Relaxed structures from a DFT study of the etch step *AlF2 + *F → AlF3(g) (the Al is an adatom, and takes F from the terrace) on Al(111) with 3.6 F per nm² on its terrace

They can include metastable forms and reference structures, such as a clean host or a free molecule. Learned potentials proposed many of the starting structures, and made any amorphous part.

A slab (Al65F6), relaxed in r2SCAN+rVV10 with the first 32 atoms held:
71
Lattice="11.281 0 0 -5.6405 9.7696 0 0 0 22.5" pbc="T T F"
Al 0 1.628 6
Al 2.82 1.628 6
Al 5.641 1.628 6
Al 8.461 1.628 6
Al -1.41 4.071 6
Al 1.41 4.071 6
Al 4.23 4.071 6
Al 7.051 4.071 6
Al -2.82 6.513 6
Al 0 6.513 6
Al 2.82 6.513 6
Al 5.641 6.513 6
Al -4.23 8.956 6
Al -1.41 8.956 6
Al 1.41 8.956 6
Al 4.23 8.956 6
Al 1.41 0.814 8.303
Al 4.23 0.814 8.303
Al 7.051 0.814 8.303
Al 9.871 0.814 8.303
Al 0 3.257 8.303
Al 2.82 3.257 8.303
Al 5.64 3.257 8.303
Al 8.461 3.257 8.303
Al -1.41 5.699 8.303
Al 1.41 5.699 8.303
Al 4.23 5.699 8.303
Al 7.051 5.699 8.303
Al -2.82 8.141 8.303
Al 0 8.141 8.303
Al 2.82 8.141 8.303
Al 5.641 8.141 8.303
Al 2.873 0.023 10.541
Al 5.601 4.929 10.51
Al 8.464 0.032 10.583
Al 5.662 0.06 10.594
Al 1.423 2.434 10.571
Al -0.004 4.881 10.617
Al 2.781 4.881 10.588
Al 8.452 4.871 10.58
Al -1.391 7.28 10.559
Al 1.383 7.289 10.55
Al 7.034 7.342 10.577
Al 5.641 9.758 10.588
Al 4.251 2.437 10.652
Al 7.075 2.427 10.698
Al 9.851 2.441 10.683
Al 4.229 7.375 10.657
Al 6.863 4.262 12.747
Al -1.314 8.826 12.747
Al 0.105 1.515 12.844
Al 4.184 4.209 12.827
Al 2.74 6.477 12.816
Al 1.413 8.832 12.768
Al -4.022 9.018 12.776
Al -1.413 4.065 12.937
Al -2.857 6.487 12.875
Al 2.9 1.667 12.978
Al 1.382 3.943 12.958
Al 5.602 6.635 12.968
Al 4.174 9.031 13.002
Al 5.677 1.743 13.098
Al -0.099 6.45 13.136
Al 8.496 1.617 13.197
F 4.281 1.525 14.301
F 9.124 3.012 14.284
F 4.994 7.884 14.256
F 7.013 1.546 14.363
F 0.19 6.382 15.026
Al 1.737 5.474 15.059
F 2.216 5.349 16.628

A slab (Al65F6), relaxed in r2SCAN+rVV10 with the first 32 atoms held:
71
Lattice="11.281 0 0 -5.6405 9.7696 0 0 0 22.5" pbc="T T F"
Al 0 1.628 6
Al 2.82 1.628 6
Al 5.641 1.628 6
Al 8.461 1.628 6
Al -1.41 4.071 6
Al 1.41 4.071 6
Al 4.23 4.071 6
Al 7.051 4.071 6
Al -2.82 6.513 6
Al 0 6.513 6
Al 2.82 6.513 6
Al 5.641 6.513 6
Al -4.23 8.956 6
Al -1.41 8.956 6
Al 1.41 8.956 6
Al 4.23 8.956 6
Al 1.41 0.814 8.303
Al 4.23 0.814 8.303
Al 7.051 0.814 8.303
Al 9.871 0.814 8.303
Al 0 3.257 8.303
Al 2.82 3.257 8.303
Al 5.64 3.257 8.303
Al 8.461 3.257 8.303
Al -1.41 5.699 8.303
Al 1.41 5.699 8.303
Al 4.23 5.699 8.303
Al 7.051 5.699 8.303
Al -2.82 8.141 8.303
Al 0 8.141 8.303
Al 2.82 8.141 8.303
Al 5.641 8.141 8.303
Al 7.044 2.459 10.505
Al 0.039 4.869 10.546
Al 7.062 7.268 10.508
Al 8.481 -0.001 10.578
Al -0.027 0.051 10.594
Al -1.378 2.436 10.564
Al 4.208 2.421 10.592
Al -2.809 4.883 10.578
Al 5.623 4.872 10.602
Al -1.436 7.333 10.643
Al 1.438 7.34 10.562
Al 4.232 7.317 10.588
Al -0.033 9.75 10.588
Al 2.859 0.006 10.657
Al 1.426 2.431 10.74
Al 2.829 4.873 10.676
Al -4.322 8.804 12.591
Al 8.39 1.733 12.727
Al 5.735 1.685 12.752
Al 0.08 6.509 12.755
Al -1.372 4.054 12.857
Al 7.062 4.117 12.89
Al 5.635 6.474 12.899
Al 1.381 9.003 12.884
Al 4.197 8.972 12.944
Al 4.274 3.973 12.96
Al 1.381 4.149 13.038
Al -2.811 6.423 12.976
Al 2.843 6.631 12.956
Al -0.028 1.64 13.126
Al 2.847 1.562 13.126
Al -1.404 8.842 13.162
F 3.691 0.392 14.334
F 10.393 0.398 14.276
F 1.411 1.548 14.314
F -2.234 7.584 14.323
F 1.555 4.232 14.944
Al 3.134 5.077 15.059
F 3.497 5.271 16.652

A slab (Al65F6), relaxed in r2SCAN+rVV10 with the first 32 atoms held:
71
Lattice="11.281 0 0 -5.6405 9.7696 0 0 0 22.5" pbc="T T F"
Al 0 1.628 6
Al 2.82 1.628 6
Al 5.641 1.628 6
Al 8.461 1.628 6
Al -1.41 4.071 6
Al 1.41 4.071 6
Al 4.23 4.071 6
Al 7.051 4.071 6
Al -2.82 6.513 6
Al 0 6.513 6
Al 2.82 6.513 6
Al 5.641 6.513 6
Al -4.23 8.956 6
Al -1.41 8.956 6
Al 1.41 8.956 6
Al 4.23 8.956 6
Al 1.41 0.814 8.303
Al 4.23 0.814 8.303
Al 7.051 0.814 8.303
Al 9.871 0.814 8.303
Al 0 3.257 8.303
Al 2.82 3.257 8.303
Al 5.64 3.257 8.303
Al 8.461 3.257 8.303
Al -1.41 5.699 8.303
Al 1.41 5.699 8.303
Al 4.23 5.699 8.303
Al 7.051 5.699 8.303
Al -2.82 8.141 8.303
Al 0 8.141 8.303
Al 2.82 8.141 8.303
Al 5.641 8.141 8.303
Al 5.714 0.003 10.536
Al 4.225 2.413 10.529
Al 8.415 4.946 10.531
Al 4.202 7.288 10.526
Al 8.472 0.007 10.608
Al 11.266 0.022 10.582
Al 7.078 2.451 10.554
Al -0.006 4.904 10.583
Al 2.775 4.883 10.552
Al 5.628 4.874 10.587
Al -1.395 7.345 10.554
Al -2.84 9.741 10.568
Al -1.387 2.43 10.705
Al 1.366 2.435 10.667
Al 1.414 7.338 10.725
Al 7.027 7.328 10.672
Al -1.211 9.051 12.739
Al 2.893 1.522 12.801
Al 4.12 3.955 12.786
Al -1.595 4.3 12.757
Al 5.516 6.413 12.847
Al 4.262 8.768 12.776
Al 5.709 1.681 12.855
Al 1.369 4.061 12.936
Al 6.991 4.061 12.905
Al -2.723 6.738 12.865
Al 8.474 1.733 12.968
Al 2.822 6.396 12.991
Al -0.014 6.523 12.999
Al -4.306 8.997 12.972
Al 1.528 9.069 13.098
Al 0.022 1.597 13.169
F 6.5 5.431 14.117
F -3.507 7.816 14.206
F 9.802 1.539 14.282
F 0.661 2.967 14.272
F 1.511 8.86 15.004
Al 1.411 7.078 15.129
F 1.429 6.674 16.724

A slab (Al65F6), relaxed in r2SCAN+rVV10 with the first 32 atoms held:
71
Lattice="11.281 0 0 -5.6405 9.7696 0 0 0 25" pbc="T T F"
Al 0 1.628 6
Al 2.82 1.628 6
Al 5.641 1.628 6
Al 8.461 1.628 6
Al -1.41 4.071 6
Al 1.41 4.071 6
Al 4.23 4.071 6
Al 7.051 4.071 6
Al -2.82 6.513 6
Al 0 6.513 6
Al 2.82 6.513 6
Al 5.641 6.513 6
Al -4.23 8.956 6
Al -1.41 8.956 6
Al 1.41 8.956 6
Al 4.23 8.956 6
Al 1.41 0.814 8.303
Al 4.23 0.814 8.303
Al 7.051 0.814 8.303
Al 9.871 0.814 8.303
Al 0 3.257 8.303
Al 2.82 3.257 8.303
Al 5.64 3.257 8.303
Al 8.461 3.257 8.303
Al -1.41 5.699 8.303
Al 1.41 5.699 8.303
Al 4.23 5.699 8.303
Al 7.051 5.699 8.303
Al -2.82 8.141 8.303
Al 0 8.141 8.303
Al 2.82 8.141 8.303
Al 5.641 8.141 8.303
Al 7.044 2.46 10.505
Al 0.041 4.87 10.546
Al 7.065 7.266 10.506
Al 8.483 0 10.578
Al -0.027 0.052 10.595
Al -1.378 2.438 10.562
Al 4.208 2.422 10.591
Al -2.808 4.882 10.577
Al 5.624 4.871 10.603
Al -1.434 7.334 10.645
Al 1.441 7.341 10.563
Al 4.234 7.317 10.589
Al -0.033 9.752 10.587
Al 2.857 0.007 10.659
Al 1.426 2.432 10.737
Al 2.83 4.873 10.678
Al -4.325 8.799 12.589
Al 5.734 1.686 12.749
Al 8.39 1.735 12.726
Al 0.081 6.511 12.756
Al -1.379 4.058 12.86
Al 7.06 4.122 12.89
Al 5.636 6.472 12.9
Al 1.386 9.002 12.882
Al 4.197 8.968 12.944
Al 4.271 3.973 12.963
Al 1.373 4.143 13.03
Al -2.807 6.433 12.97
Al 2.845 6.625 12.959
Al -0.035 1.638 13.126
Al 2.839 1.567 13.126
Al -1.396 8.85 13.161
F 3.685 0.398 14.329
F 10.393 0.387 14.278
F 1.403 1.54 14.313
F -2.224 7.594 14.318
F 1.536 4.222 14.941
Al 3.114 5.064 15.062
F 3.474 5.262 16.654

A slab (Al64F3), relaxed in r2SCAN+rVV10 with the first 32 atoms held:
67
Lattice="11.281 0 0 -5.6405 9.7696 0 0 0 25" pbc="T T F"
Al 0 1.628 6
Al 2.82 1.628 6
Al 5.641 1.628 6
Al 8.461 1.628 6
Al -1.41 4.071 6
Al 1.41 4.071 6
Al 4.23 4.071 6
Al 7.051 4.071 6
Al -2.82 6.513 6
Al 0 6.513 6
Al 2.82 6.513 6
Al 5.641 6.513 6
Al -4.23 8.956 6
Al -1.41 8.956 6
Al 1.41 8.956 6
Al 4.23 8.956 6
Al 1.41 0.814 8.303
Al 4.23 0.814 8.303
Al 7.051 0.814 8.303
Al 9.871 0.814 8.303
Al 0 3.257 8.303
Al 2.82 3.257 8.303
Al 5.64 3.257 8.303
Al 8.461 3.257 8.303
Al -1.41 5.699 8.303
Al 1.41 5.699 8.303
Al 4.23 5.699 8.303
Al 7.051 5.699 8.303
Al -2.82 8.141 8.303
Al 0 8.141 8.303
Al 2.82 8.141 8.303
Al 5.641 8.141 8.303
Al 7.045 2.463 10.514
Al -4.209 7.289 10.537
Al 11.227 0.016 10.568
Al -1.396 2.433 10.585
Al 1.417 2.427 10.583
Al 4.215 2.424 10.595
Al -2.807 4.88 10.593
Al 0.022 4.861 10.577
Al 2.835 4.866 10.61
Al 5.641 4.878 10.608
Al 1.431 7.32 10.59
Al 4.224 7.322 10.588
Al -2.765 9.752 10.625
Al -0.017 9.751 10.603
Al 2.826 9.767 10.599
Al -1.404 7.327 10.678
Al -4.326 8.918 12.637
Al 5.713 1.727 12.772
Al 8.357 1.746 12.755
Al 0.13 6.432 12.846
Al 1.452 4.001 12.944
Al -1.372 4.061 12.899
Al 4.231 4.052 12.925
Al 7.054 4.157 12.914
Al 2.865 6.506 12.939
Al 5.649 6.526 12.912
Al 1.382 8.97 12.924
Al 0.013 1.629 12.964
Al 2.785 1.576 12.974
Al -2.795 6.47 12.992
Al 4.17 8.94 12.971
Al -1.374 8.893 13.178
F 10.415 0.476 14.217
F 3.6 0.476 14.291
F -2.214 7.649 14.334

A slab (Al64F3), relaxed in r2SCAN+rVV10 with the first 32 atoms held:
67
Lattice="11.281 0 0 -5.6405 9.7696 0 0 0 25" pbc="T T F"
Al 0 1.628 6
Al 2.82 1.628 6
Al 5.641 1.628 6
Al 8.461 1.628 6
Al -1.41 4.071 6
Al 1.41 4.071 6
Al 4.23 4.071 6
Al 7.051 4.071 6
Al -2.82 6.513 6
Al 0 6.513 6
Al 2.82 6.513 6
Al 5.641 6.513 6
Al -4.23 8.956 6
Al -1.41 8.956 6
Al 1.41 8.956 6
Al 4.23 8.956 6
Al 1.41 0.814 8.303
Al 4.23 0.814 8.303
Al 7.051 0.814 8.303
Al 9.871 0.814 8.303
Al 0 3.257 8.303
Al 2.82 3.257 8.303
Al 5.64 3.257 8.303
Al 8.461 3.257 8.303
Al -1.41 5.699 8.303
Al 1.41 5.699 8.303
Al 4.23 5.699 8.303
Al 7.051 5.699 8.303
Al -2.82 8.141 8.303
Al 0 8.141 8.303
Al 2.82 8.141 8.303
Al 5.641 8.141 8.303
Al 5.666 0.041 10.514
Al 8.472 0.017 10.56
Al 1.403 2.41 10.558
Al 9.871 2.427 10.555
Al 4.227 2.458 10.591
Al 7.059 2.475 10.588
Al -2.817 4.921 10.601
Al -0.011 4.928 10.612
Al 2.79 4.901 10.599
Al 5.63 4.889 10.593
Al 4.203 7.325 10.564
Al -2.83 9.756 10.578
Al 5.637 9.755 10.571
Al -4.216 7.331 10.671
Al -1.441 7.311 10.701
Al 1.389 7.315 10.655
Al -1.236 9.146 12.749
Al -1.39 3.94 12.797
Al 1.372 3.904 12.797
Al 5.518 6.464 12.849
Al 1.45 9.089 12.81
Al -0.009 1.533 12.896
Al 2.823 1.584 12.892
Al 8.474 1.639 12.889
Al 5.683 1.762 12.903
Al 4.168 4.077 12.914
Al 7.072 4.143 12.938
Al 4.207 8.921 12.893
Al 2.772 6.535 12.985
Al -4.28 8.959 12.95
Al -0.027 6.619 13.096
Al -2.859 6.508 13.175
F 1.37 6.414 14.301
F -3.475 7.911 14.27
F -1.375 6.431 14.353

A slab (Al64F3), relaxed in r2SCAN+rVV10 with the first 32 atoms held:
67
Lattice="11.281 0 0 -5.6405 9.7696 0 0 0 25" pbc="T T F"
Al 0 1.628 6
Al 2.82 1.628 6
Al 5.641 1.628 6
Al 8.461 1.628 6
Al -1.41 4.071 6
Al 1.41 4.071 6
Al 4.23 4.071 6
Al 7.051 4.071 6
Al -2.82 6.513 6
Al 0 6.513 6
Al 2.82 6.513 6
Al 5.641 6.513 6
Al -4.23 8.956 6
Al -1.41 8.956 6
Al 1.41 8.956 6
Al 4.23 8.956 6
Al 1.41 0.814 8.303
Al 4.23 0.814 8.303
Al 7.051 0.814 8.303
Al 9.871 0.814 8.303
Al 0 3.257 8.303
Al 2.82 3.257 8.303
Al 5.64 3.257 8.303
Al 8.461 3.257 8.303
Al -1.41 5.699 8.303
Al 1.41 5.699 8.303
Al 4.23 5.699 8.303
Al 7.051 5.699 8.303
Al -2.82 8.141 8.303
Al 0 8.141 8.303
Al 2.82 8.141 8.303
Al 5.641 8.141 8.303
Al 7.06 2.449 10.526
Al 2.844 4.9 10.549
Al 7.036 7.288 10.535
Al -0.01 0.023 10.58
Al 4.195 2.426 10.59
Al -2.817 4.881 10.572
Al -0.01 4.878 10.581
Al 5.638 4.871 10.588
Al -1.422 7.327 10.593
Al 1.399 7.332 10.601
Al 4.226 7.323 10.591
Al -0.045 9.763 10.595
Al 2.81 9.758 10.573
Al 2.802 0.03 10.685
Al 1.383 2.421 10.72
Al -1.39 2.455 10.651
Al 8.413 1.583 12.806
Al 5.736 1.713 12.771
Al 1.553 4.254 12.773
Al -4.326 8.754 12.751
Al 4.258 4.037 12.92
Al -1.426 4.129 12.947
Al 7.089 4.079 12.878
Al 5.611 6.432 12.898
Al -2.814 6.485 12.91
Al -0.019 6.538 12.918
Al 2.859 6.599 12.916
Al 1.36 8.968 12.898
Al 4.217 8.998 12.922
Al -1.465 8.918 12.976
Al -0.078 1.642 13.142
Al 2.811 1.675 13.143
F 3.662 0.411 14.269
F 1.357 1.517 14.308
F -0.69 3.049 14.27

A slab (Al64F3), relaxed in r2SCAN+rVV10 with the first 32 atoms held:
67
Lattice="11.281 0 0 -5.6405 9.7696 0 0 0 25" pbc="T T F"
Al 0 1.628 6
Al 2.82 1.628 6
Al 5.641 1.628 6
Al 8.461 1.628 6
Al -1.41 4.071 6
Al 1.41 4.071 6
Al 4.23 4.071 6
Al 7.051 4.071 6
Al -2.82 6.513 6
Al 0 6.513 6
Al 2.82 6.513 6
Al 5.641 6.513 6
Al -4.23 8.956 6
Al -1.41 8.956 6
Al 1.41 8.956 6
Al 4.23 8.956 6
Al 1.41 0.814 8.303
Al 4.23 0.814 8.303
Al 7.051 0.814 8.303
Al 9.871 0.814 8.303
Al 0 3.257 8.303
Al 2.82 3.257 8.303
Al 5.64 3.257 8.303
Al 8.461 3.257 8.303
Al -1.41 5.699 8.303
Al 1.41 5.699 8.303
Al 4.23 5.699 8.303
Al 7.051 5.699 8.303
Al -2.82 8.141 8.303
Al 0 8.141 8.303
Al 2.82 8.141 8.303
Al 5.641 8.141 8.303
Al 5.598 0.007 10.523
Al 11.232 0.012 10.54
Al 1.442 7.304 10.547
Al 1.444 2.446 10.555
Al 4.237 2.434 10.607
Al 7.053 2.427 10.587
Al 9.851 2.419 10.596
Al -2.805 4.867 10.594
Al 0.024 4.854 10.572
Al 2.855 4.875 10.584
Al 5.664 4.864 10.583
Al -4.206 7.321 10.589
Al -1.426 7.325 10.649
Al -2.831 9.756 10.595
Al 4.23 7.342 10.673
Al 2.838 9.749 10.687
Al 1.169 8.958 12.726
Al 0.098 1.756 12.785
Al 0.108 6.427 12.808
Al 5.765 6.461 12.842
Al -4.457 9.049 12.803
Al 2.84 1.614 12.911
Al 5.611 1.631 12.921
Al 7.096 4.034 12.939
Al -1.382 4.056 12.918
Al 1.499 4.074 12.916
Al 4.292 4.068 12.921
Al 8.396 1.626 12.977
Al -2.768 6.448 12.98
Al 2.873 6.449 12.973
Al -1.508 8.971 12.964
Al 4.149 8.942 13.152
F -2.243 7.773 14.23
F 9.172 0.525 14.296
F 3.36 7.685 14.301

A slab (Al64F3), relaxed in r2SCAN+rVV10 with the first 32 atoms held:
67
Lattice="11.281 0 0 -5.6405 9.7696 0 0 0 25" pbc="T T F"
Al 0 1.628 6
Al 2.82 1.628 6
Al 5.641 1.628 6
Al 8.461 1.628 6
Al -1.41 4.071 6
Al 1.41 4.071 6
Al 4.23 4.071 6
Al 7.051 4.071 6
Al -2.82 6.513 6
Al 0 6.513 6
Al 2.82 6.513 6
Al 5.641 6.513 6
Al -4.23 8.956 6
Al -1.41 8.956 6
Al 1.41 8.956 6
Al 4.23 8.956 6
Al 1.41 0.814 8.303
Al 4.23 0.814 8.303
Al 7.051 0.814 8.303
Al 9.871 0.814 8.303
Al 0 3.257 8.303
Al 2.82 3.257 8.303
Al 5.64 3.257 8.303
Al 8.461 3.257 8.303
Al -1.41 5.699 8.303
Al 1.41 5.699 8.303
Al 4.23 5.699 8.303
Al 7.051 5.699 8.303
Al -2.82 8.141 8.303
Al 0 8.141 8.303
Al 2.82 8.141 8.303
Al 5.641 8.141 8.303
Al 8.468 4.836 10.513
Al 8.496 0.011 10.553
Al -1.379 2.429 10.586
Al 7.062 2.406 10.562
Al 1.416 2.46 10.582
Al 4.234 2.453 10.577
Al 0.001 4.895 10.588
Al 2.827 4.905 10.608
Al 5.624 4.889 10.649
Al -4.236 7.336 10.565
Al 4.237 7.324 10.606
Al 1.356 7.352 10.557
Al -5.626 9.765 10.597
Al -0.031 9.757 10.595
Al -1.427 7.362 10.684
Al -2.819 9.755 10.676
Al -2.922 6.274 12.739
Al 7.11 3.91 12.807
Al 2.639 6.644 12.802
Al 1.513 9.105 12.783
Al 0.061 1.636 12.913
Al 5.613 1.614 12.927
Al 8.552 1.621 12.896
Al 2.833 1.765 12.856
Al -1.356 4.027 12.908
Al 1.42 4.145 12.926
Al 4.277 8.946 12.92
Al 4.258 4.086 12.978
Al -0.112 6.489 12.97
Al 5.647 6.536 12.965
Al -4.273 8.96 12.976
Al -1.446 9.022 13.144
F 4.859 5.384 14.236
F -0.607 7.769 14.26
F -2.946 8.835 14.278

A slab (Al64F3), relaxed in r2SCAN+rVV10 with the first 32 atoms held:
67
Lattice="11.281 0 0 -5.6405 9.7696 0 0 0 25" pbc="T T F"
Al 0 1.628 6
Al 2.82 1.628 6
Al 5.641 1.628 6
Al 8.461 1.628 6
Al -1.41 4.071 6
Al 1.41 4.071 6
Al 4.23 4.071 6
Al 7.051 4.071 6
Al -2.82 6.513 6
Al 0 6.513 6
Al 2.82 6.513 6
Al 5.641 6.513 6
Al -4.23 8.956 6
Al -1.41 8.956 6
Al 1.41 8.956 6
Al 4.23 8.956 6
Al 1.41 0.814 8.303
Al 4.23 0.814 8.303
Al 7.051 0.814 8.303
Al 9.871 0.814 8.303
Al 0 3.257 8.303
Al 2.82 3.257 8.303
Al 5.64 3.257 8.303
Al 8.461 3.257 8.303
Al -1.41 5.699 8.303
Al 1.41 5.699 8.303
Al 4.23 5.699 8.303
Al 7.051 5.699 8.303
Al -2.82 8.141 8.303
Al 0 8.141 8.303
Al 2.82 8.141 8.303
Al 5.641 8.141 8.303
Al 5.687 4.902 10.514
Al 2.816 0.033 10.594
Al 5.592 0.034 10.556
Al 7.043 2.436 10.589
Al 9.858 2.429 10.582
Al -2.793 4.864 10.586
Al 0.011 4.875 10.597
Al 2.81 4.885 10.565
Al -4.193 7.335 10.562
Al -1.402 7.292 10.553
Al 1.417 7.323 10.606
Al 4.219 7.339 10.648
Al 2.806 9.753 10.609
Al 5.633 9.762 10.578
Al 1.424 2.449 10.676
Al 4.191 2.44 10.685
Al 4.386 4.28 12.74
Al 5.809 6.544 12.807
Al -1.489 8.793 12.783
Al 1.205 9.049 12.803
Al -0.112 1.551 12.857
Al 8.401 1.584 12.926
Al -1.386 4.016 12.913
Al 7.116 4.047 12.908
Al -2.769 6.44 12.896
Al 0.031 6.48 12.919
Al -4.232 8.988 12.926
Al 5.604 1.738 12.973
Al 1.384 4.106 12.976
Al 2.803 6.496 12.964
Al 4.231 8.925 12.979
Al 2.746 1.625 13.144
F 3.407 7.756 14.235
F 4.251 1.521 14.263
F 2.156 3.018 14.277

A slab (Al65F6), relaxed in r2SCAN+rVV10 with the first 32 atoms held:
71
Lattice="11.281 0 0 -5.6405 9.7696 0 0 0 25" pbc="T T F"
Al 0 1.628 6
Al 2.82 1.628 6
Al 5.641 1.628 6
Al 8.461 1.628 6
Al -1.41 4.071 6
Al 1.41 4.071 6
Al 4.23 4.071 6
Al 7.051 4.071 6
Al -2.82 6.513 6
Al 0 6.513 6
Al 2.82 6.513 6
Al 5.641 6.513 6
Al -4.23 8.956 6
Al -1.41 8.956 6
Al 1.41 8.956 6
Al 4.23 8.956 6
Al 1.41 0.814 8.303
Al 4.23 0.814 8.303
Al 7.051 0.814 8.303
Al 9.871 0.814 8.303
Al 0 3.257 8.303
Al 2.82 3.257 8.303
Al 5.64 3.257 8.303
Al 8.461 3.257 8.303
Al -1.41 5.699 8.303
Al 1.41 5.699 8.303
Al 4.23 5.699 8.303
Al 7.051 5.699 8.303
Al -2.82 8.141 8.303
Al 0 8.141 8.303
Al 2.82 8.141 8.303
Al 5.641 8.141 8.303
Al -1.379 2.437 10.55
Al -0.013 4.922 10.545
Al 2.8 4.938 10.491
Al -1.388 7.309 10.546
Al 7.052 7.308 10.544
Al 0.031 0.02 10.587
Al 2.824 0.045 10.6
Al 5.648 0.024 10.609
Al 1.429 2.425 10.637
Al 7.031 2.44 10.649
Al 5.656 4.87 10.556
Al 8.457 4.866 10.551
Al 4.203 7.34 10.591
Al 2.82 9.765 10.592
Al 4.255 2.414 10.676
Al 1.4 7.347 10.722
Al 1.387 4.209 12.742
Al 4.087 4.243 12.693
Al 8.577 1.606 12.83
Al -2.835 6.417 12.842
Al -4.193 8.8 12.777
Al -1.446 8.844 12.755
Al -1.404 4.034 12.851
Al 7.088 4.071 12.925
Al 5.655 6.472 12.851
Al 4.309 8.994 12.874
Al 0.041 1.667 12.959
Al 1.389 9.102 13.031
Al 2.833 1.746 13.072
Al -0.083 6.477 13.087
Al 2.862 6.613 13.092
Al 5.653 1.673 13.161
F 1.433 1.539 14.271
F 4.175 1.557 14.331
F 6.298 3.043 14.272
F 0.071 6.636 14.986
F 2.698 6.674 14.99
Al 1.366 7.823 15.279
F 1.351 8.304 16.848

A slab (Al65F6), relaxed in r2SCAN+rVV10 with the first 32 atoms held:
71
Lattice="11.281 0 0 -5.6405 9.7696 0 0 0 25" pbc="T T F"
Al 0 1.628 6
Al 2.82 1.628 6
Al 5.641 1.628 6
Al 8.461 1.628 6
Al -1.41 4.071 6
Al 1.41 4.071 6
Al 4.23 4.071 6
Al 7.051 4.071 6
Al -2.82 6.513 6
Al 0 6.513 6
Al 2.82 6.513 6
Al 5.641 6.513 6
Al -4.23 8.956 6
Al -1.41 8.956 6
Al 1.41 8.956 6
Al 4.23 8.956 6
Al 1.41 0.814 8.303
Al 4.23 0.814 8.303
Al 7.051 0.814 8.303
Al 9.871 0.814 8.303
Al 0 3.257 8.303
Al 2.82 3.257 8.303
Al 5.64 3.257 8.303
Al 8.461 3.257 8.303
Al -1.41 5.699 8.303
Al 1.41 5.699 8.303
Al 4.23 5.699 8.303
Al 7.051 5.699 8.303
Al -2.82 8.141 8.303
Al 0 8.141 8.303
Al 2.82 8.141 8.303
Al 5.641 8.141 8.303
Al 2.788 4.94 10.499
Al 7.056 7.303 10.547
Al 0.033 0.018 10.582
Al 2.827 0.046 10.61
Al 5.648 0.02 10.605
Al 8.454 0 10.573
Al -1.381 2.438 10.555
Al 1.428 2.423 10.641
Al 7.036 2.458 10.649
Al -2.806 4.879 10.564
Al -0.006 4.918 10.57
Al 5.66 4.873 10.555
Al -1.393 7.311 10.563
Al 4.212 7.33 10.58
Al 4.252 2.412 10.668
Al 1.408 7.361 10.719
Al 4.077 4.224 12.692
Al 8.565 1.597 12.817
Al 1.376 4.17 12.767
Al -4.203 8.787 12.779
Al -1.453 8.824 12.772
Al -1.405 4.025 12.892
Al 7.096 4.074 12.939
Al -2.833 6.412 12.884
Al 5.652 6.456 12.85
Al 4.293 8.975 12.854
Al 0.029 1.648 12.967
Al -0.082 6.465 13.012
Al 2.821 1.723 13.067
Al 5.649 1.684 13.118
Al 2.866 6.602 13.076
Al 1.396 9.092 13.099
F 1.428 1.501 14.275
F 4.179 1.53 14.305
F 6.295 3.032 14.264
F 2.67 6.594 14.972
F 1.327 8.838 14.994
Al 0.988 7.109 15.271
F 0.582 6.857 16.841

A slab (Al65F6), relaxed in r2SCAN+rVV10 with the first 32 atoms held:
71
Lattice="11.281 0 0 -5.6405 9.7696 0 0 0 25" pbc="T T F"
Al 0 1.628 6
Al 2.82 1.628 6
Al 5.641 1.628 6
Al 8.461 1.628 6
Al -1.41 4.071 6
Al 1.41 4.071 6
Al 4.23 4.071 6
Al 7.051 4.071 6
Al -2.82 6.513 6
Al 0 6.513 6
Al 2.82 6.513 6
Al 5.641 6.513 6
Al -4.23 8.956 6
Al -1.41 8.956 6
Al 1.41 8.956 6
Al 4.23 8.956 6
Al 1.41 0.814 8.303
Al 4.23 0.814 8.303
Al 7.051 0.814 8.303
Al 9.871 0.814 8.303
Al 0 3.257 8.303
Al 2.82 3.257 8.303
Al 5.64 3.257 8.303
Al 8.461 3.257 8.303
Al -1.41 5.699 8.303
Al 1.41 5.699 8.303
Al 4.23 5.699 8.303
Al 7.051 5.699 8.303
Al -2.82 8.141 8.303
Al 0 8.141 8.303
Al 2.82 8.141 8.303
Al 5.641 8.141 8.303
Al 5.607 4.889 10.511
Al -5.605 9.741 10.543
Al 0.064 9.767 10.518
Al 1.44 2.412 10.556
Al 4.217 2.422 10.576
Al 7.077 2.45 10.572
Al 9.84 2.458 10.587
Al -2.805 4.874 10.569
Al -0.001 4.889 10.603
Al 2.79 4.895 10.598
Al -1.393 7.301 10.591
Al 4.202 7.321 10.566
Al 2.82 9.763 10.58
Al -4.207 7.345 10.662
Al 1.421 7.328 10.728
Al -2.837 9.741 10.684
Al -0.024 1.613 12.676
Al 6.884 4.164 12.743
Al -1.17 8.977 12.701
Al 5.526 6.489 12.78
Al 8.468 1.64 12.926
Al 5.685 1.668 12.852
Al 1.368 3.975 12.879
Al 4.148 4.01 12.866
Al -2.839 6.429 12.944
Al 4.306 8.969 12.871
Al 2.879 1.569 12.976
Al -1.428 4.067 12.969
Al -0.072 6.437 13.031
Al 2.836 6.46 13.086
Al 1.533 9.046 13.12
Al -4.216 8.9 13.156
F 9.018 2.913 14.22
F 2.105 0.462 14.299
F -3.355 7.644 14.262
F 2.67 6.508 14.993
F 1.401 8.804 15.008
Al 1.01 7.087 15.285
F 0.589 6.849 16.854
